Relaxed point defects in BaLaGa3O7 (Cmm2)

Each is one defect in a periodic cell, named by the atoms that it adds and removes. Nearby atoms may have rearranged, and its site needn't be the most stable one. Unless it was free, the lattice is the bulk crystal's, which may come from another functional.

One O vacancy (Ba8Ga24La8O55), relaxed in HSE06:
95
Lattice="0 11.4615 0 11.6508 0 0 -5.8254 -5.7308 -10.8529" pbc="T T T"
Ba -1.896 0 -10.835
Ba 1.896 0 -10.835
La 0 -3.879 -10.718
La 5.825 -1.9 -10.665
La 5.825 1.9 -10.665
La 0 3.879 -10.718
O -4.377 0 -9.72
O 4.377 0 -9.72
O -1.458 5.731 -9.707
O 1.458 5.731 -9.707
O -4.413 -3.439 -9.171
O 4.413 -3.439 -9.171
O -1.44 -2.506 -9.175
O 1.44 -2.506 -9.175
O -1.44 2.506 -9.175
O 1.44 2.506 -9.175
O -4.413 3.439 -9.171
O 4.413 3.439 -9.171
O 0 0 -8.907
Ga 0 -1.712 -8.257
Ga 0 1.712 -8.257
Ga 5.825 4.387 -8.262
Ga 5.825 7.075 -8.262
Ga -2.946 -2.918 -8.138
Ga 2.946 -2.918 -8.138
Ga -2.946 2.918 -8.138
Ga 2.946 2.918 -8.138
Ga -4.208 0 -7.916
Ga 4.208 0 -7.916
Ga -1.615 5.731 -7.897
Ga 1.615 5.731 -7.897
O -3.459 -1.48 -7.113
O 3.459 -1.48 -7.113
O -3.459 1.48 -7.113
O 3.459 1.48 -7.113
O 5.825 0 -6.999
O -2.37 4.275 -7.047
O 2.37 4.275 -7.047
O 0 5.731 -6.977
O -2.37 7.186 -7.047
O 2.37 7.186 -7.047
O 0 -1.825 -6.463
O 0 1.825 -6.463
O 5.825 3.938 -6.489
O 5.825 7.524 -6.489
La 5.825 -1.886 -5.359
Ba -1.901 0 -5.426
Ba 1.901 0 -5.426
La 5.825 1.886 -5.359
Ba 3.917 5.731 -5.373
Ba 7.734 5.731 -5.373
La 0 3.879 -5.299
La 0 7.583 -5.299
O 4.374 0 -4.325
O 7.276 0 -4.325
O -1.441 5.731 -4.258
O 1.441 5.731 -4.258
O -1.427 2.489 -3.757
O 1.427 2.489 -3.757
O 4.398 3.244 -3.764
O 7.253 3.244 -3.764
O 4.398 8.218 -3.764
O 7.253 8.218 -3.764
O -1.427 8.973 -3.757
O 1.427 8.973 -3.757
O 0 0 -3.485
O 5.825 5.731 -3.457
Ga 0 1.704 -2.833
Ga 5.825 4.019 -2.829
Ga 5.825 7.442 -2.829
Ga 0 9.758 -2.833
Ga 2.913 2.87 -2.709
Ga 8.737 2.87 -2.709
Ga 2.913 8.592 -2.709
Ga 8.737 8.592 -2.709
Ga 4.225 0 -2.522
Ga 7.426 0 -2.522
Ga 1.599 5.731 -2.45
Ga 10.052 5.731 -2.45
O 3.434 1.445 -1.674
O 8.217 1.445 -1.674
O 3.434 10.017 -1.674
O 8.217 10.017 -1.674
O 5.825 0 -1.569
O 2.394 4.268 -1.641
O 9.257 4.268 -1.641
O 2.394 7.193 -1.641
O 9.257 7.193 -1.641
O 0 5.731 -1.496
O 0 1.827 -1.035
O 5.825 3.884 -1.035
O 5.825 7.578 -1.035
O 0 9.634 -1.035
Ba 1.939 0 -0.034
Ba 9.712 0 -0.034
